Relaxed surfaces of Mg3La3HfTaO12 (P1)

Miller indices refer to the conventional cell with roughly a = 5.7 Å, b = 8.0 Å, c = 5.5 Å, alpha = 90.0°, beta = 90.0°, gamma = 90.0°. A slab's termination, or an adsorbate's site, needn't be the most stable one. Unless it was free, the lattice is the bulk crystal's, which may come from another functional.

A (010) slab (2 Hf, 6 La, 6 Mg, 24 O and 2 Ta atoms), relaxed in r2SCAN with the first 15 atoms held:
40
Lattice="5.5723 0 0 -0.1586 5.6237 0 0 0 30.2662" pbc="T T F"
O 1.62 3.923 12.122
Mg 2.816 0.005 12.427
Hf -0.068 2.775 12.438
O 3.746 1.768 12.587
O 4.474 4.562 12.92
Mg 0.087 0.132 14.301
La 2.741 3.02 14.333
O 0.367 2.292 14.378
O 1.986 5.529 14.446
O 4.349 4.7 15.82
O 3.764 1.75 16.123
Ta 2.833 0.022 16.297
Mg -0.03 2.739 16.327
O 1.618 3.985 16.648
O 1.249 1.142 16.828
O 4.059 1.391 8.248
O 4.074 4.236 8.173
Mg 5.475 2.752 8.429
Ta 2.772 5.529 8.497
O 1.35 4.146 8.696
O 1.372 1.241 8.767
La 2.683 2.656 10.296
La -0.036 5.451 10.287
O 5.068 2.959 10.43
O 3.065 5.535 10.369
O 1.124 1.151 11.922
La -0.064 5.367 18.284
O 3.13 5.622 18.308
La 2.655 2.564 18.389
O 5.063 2.974 18.384
O 1.036 1.076 19.964
O 1.618 3.885 20.117
Mg 2.741 5.62 20.442
Hf 5.446 2.807 20.452
O 3.67 1.844 20.627
O 4.512 4.591 20.985
Mg 0.453 0.272 21.773
O 0.433 2.241 22.339
La 2.594 3.167 22.338
O 2.02 5.274 22.409

A (-121) slab (4 Hf, 12 La, 12 Mg, 48 O and 4 Ta atoms), relaxed in r2SCAN with the first 32 atoms held:
80
Lattice="7.806 0 0 0.0793 11.3216 0 0 0 27.4008" pbc="T T F"
O 3.869 1.609 11.764
O 7.813 7.609 12.081
Mg 4.097 9.883 12.233
La 0.212 9.97 12.191
Mg 5.815 1.332 12.33
Ta 1.978 1.358 12.26
La 3.716 4.179 12.419
Hf 1.952 7.102 12.377
Mg 5.898 7.105 12.358
La 7.697 4.088 12.468
O 3.95 6.582 12.451
O 0.049 1.33 12.785
O 2.538 11.025 13.239
O 5.669 3.132 13.418
O 1.618 5.322 13.396
O 5.361 8.825 13.494
O 2.267 2.5 13.907
O 5.551 0.25 14.117
O 6.39 6.004 14.155
O 1.906 8.014 14.208
O 7.813 10.09 14.6
O 3.872 4.769 14.918
La 4.077 7.129 15.028
Mg 0.156 7.042 15.069
Ta 5.922 9.839 15.097
Mg 1.956 4.265 15.195
Hf 5.817 4.261 15.214
Mg 1.952 9.813 15.166
La 3.756 1.247 15.305
La 7.581 1.339 15.256
O 7.814 3.741 15.287
O 3.993 9.811 15.621
O 5.443 3.045 7.976
O 5.692 5.989 8.522
O 1.917 2.218 8.716
O 6.45 0.44 8.779
La 3.999 1.589 9.096
O 0.07 4.524 9.051
O 3.948 10.323 9.107
Ta 6.01 4.156 9.307
Mg 0.135 1.572 9.401
O 0.158 9.336 9.542
Mg 1.896 4.009 9.579
Hf 5.94 10.116 9.555
La 7.588 6.939 9.657
Mg 2.09 10.013 9.738
La 4.01 6.766 9.775
O 3.962 4.267 9.923
O 1.846 6.04 10.54
O 5.604 8.186 10.477
O 6.458 2.671 10.57
O 1.37 0.301 10.707
O 6.174 5.442 11.136
O 2.547 8.864 11.339
O 1.695 3.112 11.362
O 5.834 10.799 11.409
O 6.348 8.135 16.022
O 5.554 2.437 16.194
O 1.716 0.345 16.31
O 1.41 5.929 16.278
O 6.352 10.986 16.763
O 1.646 8.716 16.909
O 2.412 3.169 16.977
O 5.711 5.078 17.155
O 3.83 6.978 17.404
Mg 3.665 4.753 17.462
Mg 5.821 1.34 17.79
La 0.227 4.387 17.774
Mg 5.839 7.11 17.807
Hf 1.9 1.317 18.022
O 3.927 0.927 18.092
O 7.726 2.002 18.076
Ta 1.898 7.03 18.077
La 3.702 9.735 18.247
O 7.768 6.884 18.352
La 7.769 9.562 18.357
O 2.237 5.26 18.781
O 5.664 8.84 18.843
O 1.628 11.068 19.105
O 2.204 8.265 19.422

A (110) slab (3 Hf, 9 La, 9 Mg, 36 O and 3 Ta atoms), relaxed in r2SCAN with the first 22 atoms held:
60
Lattice="5.5723 0 0 -0.1734 9.7854 0 0 0 29.3165" pbc="T T F"
Mg 5.354 8.129 12.301
Mg 2.642 3.196 12.418
O 0.953 4.292 13.061
La 2.493 6.341 13.367
O 1.971 1.488 13.499
O 1.43 8.584 13.504
Mg 5.486 1.737 13.601
O 4.161 9.672 13.612
O 4.89 6.6 13.677
O 3.572 4.08 13.951
Ta 2.66 0.042 14.66
Hf 5.331 4.782 14.689
O 0.194 2.918 15.411
O 1.447 5.701 15.446
La 5.326 7.977 15.638
O 2.943 8.193 15.764
O 1.076 0.253 15.881
O 3.59 1.18 15.973
La 2.568 3.374 15.98
O 4.301 5.417 16.427
Mg 5.369 1.581 16.899
Mg 2.484 6.434 17.016
O 1.114 1.227 8.235
Mg 2.189 9.607 8.228
La 2.609 3.099 8.719
O 1.812 7.906 8.86
O 4.815 3.256 9.149
O 1.676 5.136 9.068
O 4.364 6.454 9.111
O 3.734 0.655 9.226
Mg 0.031 7.827 9.703
Hf 5.484 1.486 9.892
Ta 2.697 6.499 9.947
O 1.6 2.471 10.729
O 0.266 9.494 10.82
La -0.067 4.663 10.935
O 0.991 6.832 11.204
O 3.146 5.027 11.278
O 3.601 7.781 11.316
La 2.807 0.15 11.454
O 4.451 2.087 11.776
O 0.698 7.331 17.622
Mg -0.071 5.179 17.946
O 1.829 4.602 18.047
La 2.328 9.665 18.048
O 4.912 0.012 18.236
O 1.414 2.026 18.154
O 3.294 7.284 18.614
O 4.298 3.554 18.679
Hf 5.124 7.911 19.245
Ta 2.417 3.306 19.468
O 0.114 6.093 19.968
O 1.152 8.926 20.042
O 3.125 1.619 20.094
La 5.362 1.111 20.307
Mg 4.948 4.408 20.454
O 0.825 3.171 20.67
La 2.409 6.973 20.733
O 3.065 4.655 20.802
O 4.098 8.527 20.899

A (001) slab (4 Hf, 12 La, 12 Mg, 48 O and 4 Ta atoms), relaxed in r2SCAN with the first 30 atoms held:
80
Lattice="8.0005 0 0 0.0158 11.2518 0 0 0 26.7802" pbc="T T F"
Mg 0.078 0.22 11.731
Ta 3.948 0.198 11.742
La 1.988 2.828 11.738
La 6.058 3.259 11.658
Mg 0.086 5.846 11.731
Ta 3.956 5.824 11.742
La 1.996 8.453 11.738
La 6.066 8.885 11.658
O 5.921 0.247 12.194
O 5.929 5.873 12.194
O 0.245 4.11 12.71
O 3.781 4.123 12.721
O 0.253 9.736 12.71
O 3.789 9.749 12.721
O 3.476 1.192 13.39
O 3.484 6.817 13.39
O 0.576 1.337 13.516
O 0.583 6.963 13.516
O 6.028 2.924 14.066
O 6.036 8.55 14.066
Hf 0.098 3.153 14.496
Mg 3.987 3.185 14.527
Hf 0.106 8.779 14.496
Mg 3.995 8.811 14.527
Mg 1.957 0.171 14.573
La 6.029 0.541 14.568
Mg 1.965 5.796 14.573
La 6.037 6.167 14.568
O 2.039 3.645 14.914
O 2.047 9.271 14.914
O 0.329 1.015 8.131
O 0.416 6.543 8.122
O 3.74 6.515 8.207
O 5.964 2.733 8.394
O 6.085 8.432 8.491
La 5.838 5.932 8.703
La 6.101 0.295 8.949
Hf 0.04 2.898 8.889
Mg 2.075 5.646 8.927
Hf 0.08 8.293 8.874
O 2.037 3.506 8.97
Mg 3.945 8.416 8.964
O 1.977 9.117 9.03
Mg 4.039 3.108 9.088
Mg 1.396 11.027 9.273
O 7.472 4.538 9.978
O 7.658 10.285 9.989
O 4.495 10.297 10.103
O 4.518 4.635 10.193
O 4.253 1.799 10.548
O 7.824 1.906 10.589
O 4.265 7.519 10.74
O 7.879 7.569 10.67
O 2.112 5.854 11.015
O 2.069 0.247 11.077
O 7.681 4.895 15.442
O 4.242 4.946 15.483
O 7.617 10.442 15.551
O 4.54 10.477 15.66
O 4.388 2.044 16.107
O 7.761 7.705 16.217
O 7.801 2.097 16.261
O 4.254 7.723 16.293
O 2.093 0.375 16.625
O 2.057 6.155 16.829
Mg 0.049 0.296 17.14
Ta 4.031 5.897 17.053
Mg 7.99 5.858 17.14
La 1.993 8.968 17.305
La 6.096 9.174 17.321
Ta 4.017 0.468 17.373
La 1.993 3.144 17.444
O 5.929 5.96 17.422
O 5.993 0.522 17.632
La 6.076 3.194 17.66
O 0.072 4.117 18.222
O 0.168 9.842 18.19
O 3.901 9.982 18.241
O 3.831 4.476 18.265
O 3.472 1.698 18.639

A (12-1) slab (4 Hf, 12 La, 12 Mg, 48 O and 4 Ta atoms), relaxed in r2SCAN with the first 33 atoms held:
80
Lattice="7.806 0 0 -0.0743 11.3473 0 0 0 27.6043" pbc="T T F"
O 1.827 6.16 11.471
O 7.734 4.035 11.883
O 3.792 9.392 12.223
Hf 1.873 4.333 12.389
Mg 5.819 4.314 12.386
Mg 0.076 7.025 12.439
La 3.997 6.984 12.352
La 7.579 1.539 12.481
Ta 1.901 9.89 12.472
Mg 5.738 9.96 12.499
O -0.028 10.415 12.499
La 3.753 1.587 12.572
O 3.87 4.408 12.909
O 1.725 2.541 13.525
O 6.31 6.115 13.481
O 1.34 8.29 13.492
O 5.549 0.404 13.574
O 2.382 10.875 14.123
O 6.129 3.033 14.155
O 1.539 5.358 14.165
O 5.691 9.007 14.301
O 3.792 6.882 14.713
O 7.731 0.892 15.054
Mg 1.877 7.161 15.216
Hf 5.737 7.18 15.219
La 0.056 9.831 15.183
Ta 5.84 1.39 15.303
Mg 1.871 1.459 15.329
O 3.911 1.914 15.329
La 3.637 4.386 15.311
Mg 3.941 9.872 15.27
La 7.618 4.434 15.403
O 7.735 7.255 15.739
O 5.872 11.292 8.176
O 5.992 8.604 8.593
O 5.84 3.327 8.68
O 1.863 10.915 8.677
O 7.747 6.554 9.323
La 3.903 10.148 9.341
Hf 5.813 1.417 9.413
La 7.66 10.217 9.43
O 3.854 1.472 9.543
La 7.698 4.135 9.59
Mg 1.984 1.31 9.738
Ta 5.913 7.176 9.754
O 3.898 7.457 9.765
O 0.049 1.627 9.925
Mg 1.861 7.232 9.895
Mg 4.292 3.656 9.99
O 5.417 5.368 10.549
O 2.35 3.457 10.551
O 1.55 8.939 10.735
O 5.675 11.096 10.804
O 5.494 2.605 11.369
O 6.322 8.003 11.38
O 2.146 0.285 11.497
O 5.594 5.353 16.282
O 2.35 8.995 16.279
O 5.202 11.107 16.259
O 1.568 3.105 16.409
O 2.246 5.8 16.959
O 1.788 0.434 17.102
O 6.293 2.26 17.069
O 5.334 8.136 17.072
Mg 0.411 1.839 17.569
O 7.611 9.79 17.736
Mg 5.59 9.931 17.761
La 3.709 1.471 17.953
O 3.869 3.83 17.99
O 7.766 4.604 17.971
Hf 1.906 9.869 17.976
Mg 5.775 4.452 18.08
La 7.585 7.111 18.236
Ta 1.869 4.263 18.307
La 3.711 6.948 18.528
O 3.792 10.484 18.58
O 1.677 2.465 18.987
O 1.75 8.248 19.065
O 5.731 6.145 19.152
O 2.176 5.429 19.663

A (100) slab (2 Hf, 6 La, 6 Mg, 24 O and 2 Ta atoms), relaxed in r2SCAN with the first 16 atoms held:
40
Lattice="5.5723 0 0 -0.0148 8.0004 0 0 0 26.2934" pbc="T T F"
La 5.484 2 11.452
O 1.956 5.927 11.596
O 3.102 2.104 11.679
Ta 2.645 4.076 11.715
Mg 2.628 7.945 11.693
Mg 5.471 6.072 11.823
O 0.953 0.472 12.85
O 1.061 3.546 12.836
O 3.576 4.252 13.444
O 3.558 7.788 13.456
O 0.179 5.998 13.983
La 2.493 1.973 14.277
Mg 5.354 4.049 14.432
Hf 5.316 7.938 14.463
O 4.89 2.007 14.68
La 2.553 6.044 14.711
O 3.647 7.898 7.92
O 3.572 4.11 8.027
O 0.373 5.983 8.546
La 2.789 2.057 8.593
O 5.141 1.981 9.02
Mg 5.316 4.117 9.024
La 2.671 5.958 8.968
Hf 5.344 7.848 8.99
O 1.587 0.308 9.878
O 1.568 3.695 10.042
O 4.443 7.463 10.682
O 4.352 4.552 10.81
O 1.464 0.21 15.516
O 1.446 3.723 15.649
O 4.201 7.415 16.187
O 2.979 2.037 17.139
O 4.275 4.571 17.136
O 1.845 5.891 17.054
Mg 2.354 7.949 17.238
La 5.379 1.918 17.337
Ta 2.417 3.981 17.305
Mg 5.448 6.334 17.402
O 0.576 0.077 18.179
O 1.234 3.577 18.615

A (1-21) slab (4 Hf, 12 La, 12 Mg, 48 O and 4 Ta atoms), relaxed in r2SCAN with the first 31 atoms held:
80
Lattice="8.0293 0 0 0.0566 11.1793 0 0 0 26.7386" pbc="T T F"
O 8.03 9.825 11.55
La 7.959 1.191 11.902
La 3.846 1.224 11.98
Mg 2.064 4.149 12.034
Hf 6.062 4.127 11.996
O 4.08 3.523 12.146
O 8.049 4.859 12.056
Mg 2.032 9.637 12.074
Ta 6.115 9.661 12.142
Mg 0.123 6.944 12.216
La 4.229 6.979 12.206
O 4.257 9.668 12.831
O 6.525 7.941 13.03
O 1.672 0.114 13.312
O 6.53 2.54 13.333
O 2.635 5.597 13.29
O 1.436 8.213 13.406
O 5.661 5.299 13.649
O 6.662 10.853 13.613
O 1.728 2.823 13.767
O 3.996 1.371 14.343
La 3.982 3.917 14.695
La 7.898 3.95 14.773
Hf 2.085 6.853 14.789
Mg 6.116 6.875 14.828
O 4.072 7.585 14.849
Ta 2.081 1.208 14.935
Mg 6.028 1.184 14.867
O 0.103 6.249 14.939
La 0.251 9.705 14.999
Mg 4.175 9.67 15.009
O 1.331 2.983 8.02
O 5.902 10.664 8.246
O 1.793 8.72 8.275
O 5.952 4.916 8.36
O 3.985 7.323 8.747
La 4.073 9.721 9.036
La 7.822 9.699 9.144
Hf 2.003 1.664 9.221
La 7.967 4.344 9.163
Mg 5.825 6.683 9.246
Mg 5.975 1.244 9.288
O 4.039 2.056 9.259
Mg 4.354 4.165 9.321
Ta 2.138 7.111 9.316
O 0.102 0.773 9.409
O 0.127 6.881 9.498
O 2.501 5.242 9.77
O 2.614 10.976 10.431
O 6.528 2.848 10.467
O 5.741 8.577 10.453
O 5.373 5.596 10.813
O 1.666 2.561 10.906
O 2.388 7.978 10.938
O 5.711 0.101 11.013
O 0.217 1.136 15.591
O 2.557 10.667 15.791
O 5.876 2.866 15.912
O 2.617 5.264 16.028
O 6.562 8.364 15.991
O 5.451 10.917 16.225
O 2.563 2.437 16.402
O 1.704 8.042 16.511
O 5.858 5.449 16.786
O 0.051 4.078 17.442
Ta 6.124 3.59 17.604
Mg 2.218 4.122 17.636
La 0.049 6.59 17.588
Hf 6.104 9.382 17.578
Mg 2.067 9.787 17.612
O 7.997 10.109 17.567
Mg 0.185 0.903 17.721
La 3.939 6.815 17.719
La 3.966 1.014 17.792
O 4.034 9.324 17.938
O 4.315 3.619 18.214
O 6.56 1.883 18.347
O 1.993 0.472 18.442
O 2.109 5.904 18.597
O 6.276 7.693 18.614

A (101) slab (3 Hf, 9 La, 9 Mg, 36 O and 3 Ta atoms), relaxed in r2SCAN with the first 27 atoms held:
60
Lattice="8.0005 0 0 0.0182 8.0292 0 0 0 27.3657" pbc="T T F"
O 3.763 1.434 11.55
La 6.019 4.188 11.462
O 0.227 1.417 11.551
O 4.299 6.365 11.641
O 7.774 6.42 11.6
Mg 1.946 3.924 11.723
La 1.988 7.848 11.74
O 2.096 5.551 13.002
O 7.548 3.95 13.187
O 6.01 1.503 13.35
O 4.474 4.041 13.257
Hf 0.08 1.967 13.501
Mg 3.969 2.011 13.501
O 2.021 2.611 13.461
Mg 0.078 5.965 13.544
Ta 3.948 5.957 13.567
O 5.921 6.306 13.858
O 3.476 7.816 14.065
O 0.576 8.008 14.055
La 6.05 4.052 15.286
La 6.011 0.136 15.365
O 4.291 2.313 15.544
O 7.766 2.368 15.503
O 0.237 5.394 15.454
O 3.773 5.411 15.452
La 1.98 3.796 15.643
Mg 1.957 7.902 15.626
Mg 2.063 8.026 8.641
O 2.127 1.918 8.99
O 0.138 8.001 9.197
O 3.993 0.101 9.256
O 6.047 5.74 9.509
O 2.086 6.252 9.468
Mg 0.152 2.057 9.672
Hf 0.04 5.954 9.684
Mg 4.032 5.967 9.703
Ta 3.914 2.033 9.786
O 5.86 2.179 9.818
O 3.641 3.876 10.311
O 0.367 4.011 10.25
La 6.043 0.074 11.374
O 2.097 1.489 17.027
O 4.518 0.021 17.131
O 6.02 5.52 17.148
O 7.559 7.95 17.107
O 2.031 6.624 17.312
Hf 0.11 5.889 17.428
Mg 3.972 6.015 17.422
Ta 3.987 2.013 17.534
Mg 0.01 1.998 17.551
O 0.397 3.946 17.724
O 3.688 3.876 17.743
O 5.934 2.309 17.833
La 6.047 0.008 19.132
La 5.893 4.405 19.209
La 1.886 0.023 19.265
O 3.801 1.386 19.368
O 4.555 6.175 19.421
O 7.584 6.198 19.404
O 0.13 1.221 19.501

A (10-1) slab (3 Hf, 9 La, 9 Mg, 36 O and 3 Ta atoms), relaxed in r2SCAN with the first 27 atoms held:
60
Lattice="7.806 0 0 0.0025 8.0005 0 0 0 27.5926" pbc="T T F"
La 0.133 1.977 11.744
O 2.459 3.465 11.734
Mg 4.018 1.945 11.834
O 2.446 0.564 11.926
O 5.483 7.546 11.874
O 5.551 4.473 11.966
La 7.581 6.048 11.996
La 3.756 6.018 12.095
O 7.734 0.235 13.34
O 7.733 3.771 13.357
O 1.727 6.018 13.444
O 5.281 2.094 13.473
Hf 1.873 0.087 13.909
Mg 5.819 0.076 13.893
Ta 5.843 3.946 13.885
Mg 1.873 3.977 13.952
O 6.132 5.919 14.236
O 3.914 4.298 14.274
O 3.873 7.773 14.329
O 1.827 2.028 14.552
O 6.323 3.474 15.748
Mg 0.076 1.954 15.849
La 3.997 1.986 15.758
O 6.31 0.574 15.94
O 1.541 7.555 15.889
O 1.61 4.482 15.98
La 3.64 6.057 16.011
O 1.649 7.533 7.837
O 6.573 0.293 7.944
O 1.714 4.491 7.937
Mg 0.502 1.066 8.109
La 3.578 6.102 8.131
La 0.007 6.032 8.307
O 3.881 3.936 9.348
O 5.702 5.937 9.313
O 3.852 7.94 9.422
O 1.479 1.997 9.5
Hf 5.755 0.135 9.824
Ta 2.039 3.837 9.803
Mg 2.032 0.026 10.046
Mg 5.735 3.981 10.072
O 0.015 4.219 10.163
O 2.142 5.888 10.209
O 0.023 7.773 10.276
O 5.732 2.022 10.532
La 7.696 5.9 16.211
O 3.819 3.803 17.348
O 3.843 0.261 17.398
O 1.384 2.056 17.474
O 5.645 6.067 17.457
Mg 1.853 0.027 17.78
Hf 5.832 0.119 17.809
Mg 5.773 3.965 17.775
Ta 1.978 4.091 18.032
O 2.163 5.983 18.088
O 7.746 4.188 18.188
O 5.87 2.051 18.492
O 7.732 7.988 18.577
La 0.106 2.143 19.509
O 2.026 3.401 19.762

A (1-10) slab (3 Hf, 9 La, 9 Mg, 36 O and 3 Ta atoms), relaxed in r2SCAN with the first 22 atoms held:
60
Lattice="5.5723 0 0 0.1438 9.773 0 0 0 29.4531" pbc="T T F"
Mg 5.513 1.72 12.424
Mg 2.786 6.483 12.426
O 0.337 3.572 13.178
O 1.588 0.742 13.26
La 5.628 8.302 13.411
O 1.097 6.249 13.675
O 3.246 8.256 13.656
La 2.712 3.191 13.799
O 3.716 5.339 13.777
O 4.32 1.009 14.32
Hf 5.475 4.883 14.687
Ta 2.645 0.076 14.821
O 1.205 8.77 15.433
La 2.637 6.655 15.706
O 1.956 1.658 15.789
O 1.59 4.482 15.808
O 4.445 3.462 15.873
Mg 5.471 1.646 16.057
O 5.034 6.451 16.055
O 3.719 8.998 16.336
Mg 2.628 3.253 17.029
Mg 5.498 8.263 17.027
O 1.388 3.432 8.432
La 0.03 1.522 8.709
O 0.568 6.636 8.677
Mg 0.281 4.826 9.093
O 1.199 9.415 9.091
O 3.339 1.635 9.151
La 2.868 6.558 9.168
O 3.878 8.515 9.2
O 4.021 4.375 9.277
Ta 2.65 3.188 10.013
Hf 5.626 8.083 10.031
O 1.101 2.077 10.721
O 1.667 4.869 10.739
La 2.638 0.08 11.03
O 1.734 7.648 11.205
O 4.527 6.605 11.257
O 5.158 9.634 11.46
O 3.626 2.66 11.643
Mg 0.138 5.173 11.935
O 0.138 0.413 17.737
O 1.538 7.173 17.787
La 2.452 0.158 18.208
La 5.467 5.055 18.192
O 3.602 2.147 18.344
O 1.005 2.989 18.313
O 3.164 5.043 18.469
O 4.246 7.509 18.581
Hf 5.31 1.682 19.475
Ta 2.559 6.79 19.467
O 1.452 8.401 19.98
O 1.298 5.548 20.18
Mg 5.113 8.186 20.206
O 4.154 0.201 20.322
La 2.515 3.418 20.274
O 1.511 1.256 20.52
O 4.776 3.312 20.47
O 3.499 7.397 21.079
Mg 2.648 9.365 21.153

A (1-10) slab (5 Hf, 15 La, 15 Mg, 60 O and 5 Ta atoms), relaxed in r2SCAN with the first 22 atoms held:
100
Lattice="5.5723 0 0 0.1438 9.773 0 0 0 38.6604" pbc="T T F"
Mg 2.628 3.253 17.029
Mg 5.498 8.263 17.027
O 0.179 0.343 17.782
O 1.574 7.285 17.863
La 5.469 5.072 18.015
O 0.938 3.019 18.279
O 3.087 5.027 18.26
O 3.558 2.11 18.381
La 2.697 9.734 18.403
O 4.305 7.552 18.924
Hf 5.316 1.653 19.291
Ta 2.63 6.619 19.425
O 1.046 5.541 20.037
La 2.479 3.425 20.309
O 1.432 1.252 20.412
O 1.941 8.201 20.392
O 4.286 0.233 20.477
O 4.875 3.221 20.659
Mg 5.456 8.189 20.661
O 3.561 5.769 20.94
Mg 2.469 0.023 21.633
Mg 5.34 5.033 21.631
O 1.304 3.446 8.368
La 5.552 1.523 8.603
O 0.525 6.654 8.646
O 1.159 9.429 9.035
O 3.295 1.686 9.065
Mg 0.208 4.845 9.082
La 2.814 6.596 9.147
O 3.862 8.559 9.138
O 3.931 4.429 9.217
Ta 2.574 3.233 9.943
Hf 5.586 8.093 9.998
O 1.045 2.072 10.636
O 1.552 4.85 10.668
La 2.604 0.126 10.909
O 4.504 6.654 11.21
O 1.729 7.7 11.168
O 5.114 9.65 11.432
O 3.574 2.67 11.574
Mg 0.087 5.198 11.99
Mg 5.457 1.746 12.287
Mg 2.825 6.607 12.45
O 1.58 0.695 13.197
O 0.368 3.508 13.208
La 5.627 8.369 13.377
O 1.054 6.17 13.515
O 3.807 5.287 13.616
O 3.248 8.194 13.685
La 2.713 3.149 13.755
O 4.286 1.012 14.239
Ta 2.631 0.076 14.783
Hf 5.465 4.817 14.755
O 1.194 8.755 15.403
O 1.945 1.647 15.75
La 2.64 6.679 15.735
O 1.637 4.491 15.757
O 4.446 3.432 15.86
O 5.039 6.433 16
Mg 5.474 1.608 16.102
O 3.731 9.001 16.282
O 1.344 4.022 22.44
O 0.218 6.892 22.365
La 5.321 1.857 22.688
O 2.933 1.782 22.783
O 0.967 9.565 22.877
O 3.605 8.62 22.965
La 2.583 6.503 23.054
O 4.023 4.356 23.23
Ta 2.512 3.405 23.936
Hf 5.37 8.202 23.915
O 0.977 2.28 24.662
La 2.405 0.217 24.934
O 1.516 7.771 25.048
O 1.911 4.931 25.083
O 4.388 6.809 25.168
O 4.923 9.737 25.218
O 3.555 2.567 25.352
Mg 5.554 5.267 25.853
Mg 5.233 1.8 26.211
Mg 2.645 6.623 26.296
O 1.231 0.643 27.024
O 0.088 3.646 27.095
La 2.444 3.428 27.324
La 5.42 8.376 27.324
O 0.893 6.231 27.492
O 3.604 5.43 27.587
O 3.919 1.12 27.715
O 3.117 8.318 27.706
Ta 2.312 0.289 28.682
Hf 5.261 4.901 28.84
O 1.24 1.894 29.222
Mg 4.896 1.657 29.359
O 1.19 8.809 29.366
La 2.47 6.704 29.512
O 4.112 3.434 29.611
O 1.493 4.548 29.785
O 4.684 6.496 29.848
O 3.318 0.826 30.252
Mg 2.438 2.863 30.365

A (112) slab (5 Hf, 15 La, 15 Mg, 60 O and 5 Ta atoms), relaxed in r2SCAN with the first 44 atoms held:
100
Lattice="9.7869 0 0 -3.2074 10.8581 0 0 0 29.19" pbc="T T F"
O -1.461 8.694 12.023
Mg 1.853 2.05 12.223
O 1.985 6.084 12.255
Mg 0.289 7.373 12.274
O 3.373 0.623 12.538
O 5.562 8.795 12.577
O 3.204 3.579 12.745
La 6.929 6.52 12.699
Mg 8.246 0.959 12.93
O 7.55 4.196 12.909
Ta 3.443 5.453 13.433
Hf 1.992 10.842 13.423
O 1.338 8.828 13.484
O 5.71 1.992 13.561
O -0.579 6.577 13.89
La -1.203 10.065 13.971
La 0.11 4.318 14.108
O 3.863 10.444 14.147
O 1.427 1.911 14.265
O 3.628 7.23 14.292
O 5.086 4.746 14.383
O 8.531 2.136 14.614
Mg 6.836 3.425 14.633
Mg 5.192 8.96 14.582
O 2.322 4.847 14.937
O 6.713 7.534 14.898
La 3.689 2.572 15.059
O 6.543 10.489 15.104
O 4.31 0.249 15.268
Mg 1.798 7.869 15.289
Ta 0.203 1.506 15.793
O 7.885 4.88 15.844
Hf -1.249 6.894 15.782
O -0.738 8.903 15.92
O 5.968 2.629 16.249
La 5.343 6.117 16.33
La 6.657 0.37 16.467
O 0.622 6.496 16.506
O 4.766 8.821 16.624
O 1.845 0.799 16.742
O 0.387 3.282 16.652
Mg 1.952 5.013 16.941
O 2.083 9.047 16.973
Mg 0.388 10.335 16.992
O 0.31 7.809 7.789
La -0.834 6.15 8.761
Hf 1.97 7.689 8.827
O 3.939 7.006 8.93
Mg 4.773 8.751 8.924
O 2.95 9.527 8.882
O -0.627 3.745 9.214
O 1.361 5.775 9.176
La 0.308 1.581 9.644
O 5.148 1.427 9.707
O -1.795 10.186 9.689
O 5.377 10.341 9.862
Mg 6.781 0.361 9.976
Mg 5.237 6.105 10.003
O 6.319 7.782 10.1
La 0.487 10.612 10.178
O 2.324 1.981 10.302
O 6.464 4.634 10.269
O 1.216 8.203 10.601
Mg 1.186 4.907 10.862
Hf 8.195 3.849 11.013
Ta 6.824 9.48 11.026
O 7.739 1.881 11.112
O -0.765 5.874 11.13
La 5.054 2.869 11.368
O 2.727 10.488 11.595
O 0.354 3.397 11.87
O 4.63 5.998 11.916
La 3.321 8.283 11.924
O 0.289 0.346 12.047
Mg 8.218 3.529 17.212
O 3.427 3.588 17.248
O 8.949 0.946 17.364
La -2.737 9.497 17.403
O 3.341 6.501 17.529
O 7.655 7.177 17.636
O 4.492 1.065 18.027
Hf 5.26 2.945 18.247
Ta 3.728 8.501 18.328
O 5.639 5.001 18.487
La 0.357 7.679 18.636
O -0.725 9.654 18.64
La 2.33 1.929 18.746
O 7.213 2.688 18.686
O 1.356 4.82 18.859
O 4.129 10.289 18.869
Mg 8.299 1.231 19.215
Mg 6.869 6.325 19.178
O 5.243 7.623 19.173
O 2.446 7.835 19.622
La 3.554 5.511 19.709
O 3.937 3.201 19.83
O 0.013 2.447 19.978
O -1.196 5.662 19.953
Ta 0.165 4.354 20.221
O 1.267 4.793 21.541

A (121) slab (4 Hf, 12 La, 12 Mg, 48 O and 4 Ta atoms), relaxed in r2SCAN with the first 31 atoms held:
80
Lattice="8.0293 0 0 -0.0928 11.1756 0 0 0 26.7305" pbc="T T F"
O 0.01 4.266 11.482
La 7.941 1.727 11.938
La 3.828 1.65 11.974
Ta 1.971 9.871 12.03
Mg 5.917 9.939 12.004
Hf 1.992 4.43 12.082
Mg 6.023 4.393 12.105
Mg 0.03 7.005 12.11
La 4.136 7.016 12.145
O 0.113 9.182 12.054
O 3.886 10.467 12.179
O 3.979 4.388 12.815
O 6.433 6.216 13.127
O 6.512 0.33 13.323
O 1.591 2.807 13.295
O 2.517 8.43 13.259
O 1.344 5.847 13.408
O 6.594 3.174 13.584
O 1.617 11.079 13.617
O 5.614 8.742 13.691
O 4.062 1.541 14.276
La 3.871 10.178 14.732
O 4.165 6.457 14.848
Ta 6.023 7.146 14.824
Mg 1.939 7.214 14.798
La 7.787 10.101 14.768
Mg 2.046 1.668 14.899
Hf 6.044 1.705 14.876
La 0.159 4.291 14.939
Mg 4.082 4.28 14.904
O 7.938 7.742 14.973
O 5.7 3.185 8.215
O 6.25 9.055 8.173
O 1.655 5.271 8.289
O 1.78 10.853 8.284
O 3.955 7.014 8.638
La 3.765 4.649 8.977
Mg 3.41 10.179 9.108
O 7.952 1.97 9.229
La 7.817 4.539 9.177
Hf 5.812 7.483 9.246
O 4.219 0.872 9.303
Mg 1.921 1.392 9.27
Ta 5.965 1.693 9.339
Mg 1.972 7.055 9.316
La 0.042 9.861 9.276
O 7.935 7.178 9.727
O 5.644 5.532 10.243
O 2.347 8.924 10.312
O 2.477 3.082 10.43
O 6.589 0.095 10.454
O 2.523 5.942 10.849
O 5.413 8.445 10.848
O 5.734 2.679 10.907
O 1.723 0.363 10.994
O 0.008 1.779 15.587
O 2.46 3.474 15.821
O 6.541 5.645 15.943
O 5.695 11.137 15.903
O 2.502 8.715 16.054
O 5.343 3.137 16.223
O 2.516 0.325 16.395
O 5.708 8.292 16.45
O 1.688 5.913 16.655
O 0.017 9.816 17.384
Ta 2.042 4.12 17.535
O 0.016 4.01 17.592
Mg 6.038 4.58 17.567
La 7.874 7.28 17.612
Hf 2.089 9.827 17.611
Mg -0.013 1.922 17.652
La 3.967 7.131 17.723
Mg 6.095 10.339 17.655
La 4.236 1.443 17.794
O 3.754 4.648 18.127
O 4.049 10.222 18.185
O 6.388 1.089 18.343
O 1.929 2.397 18.342
O 6.032 6.348 18.528
O 1.99 8.101 18.647
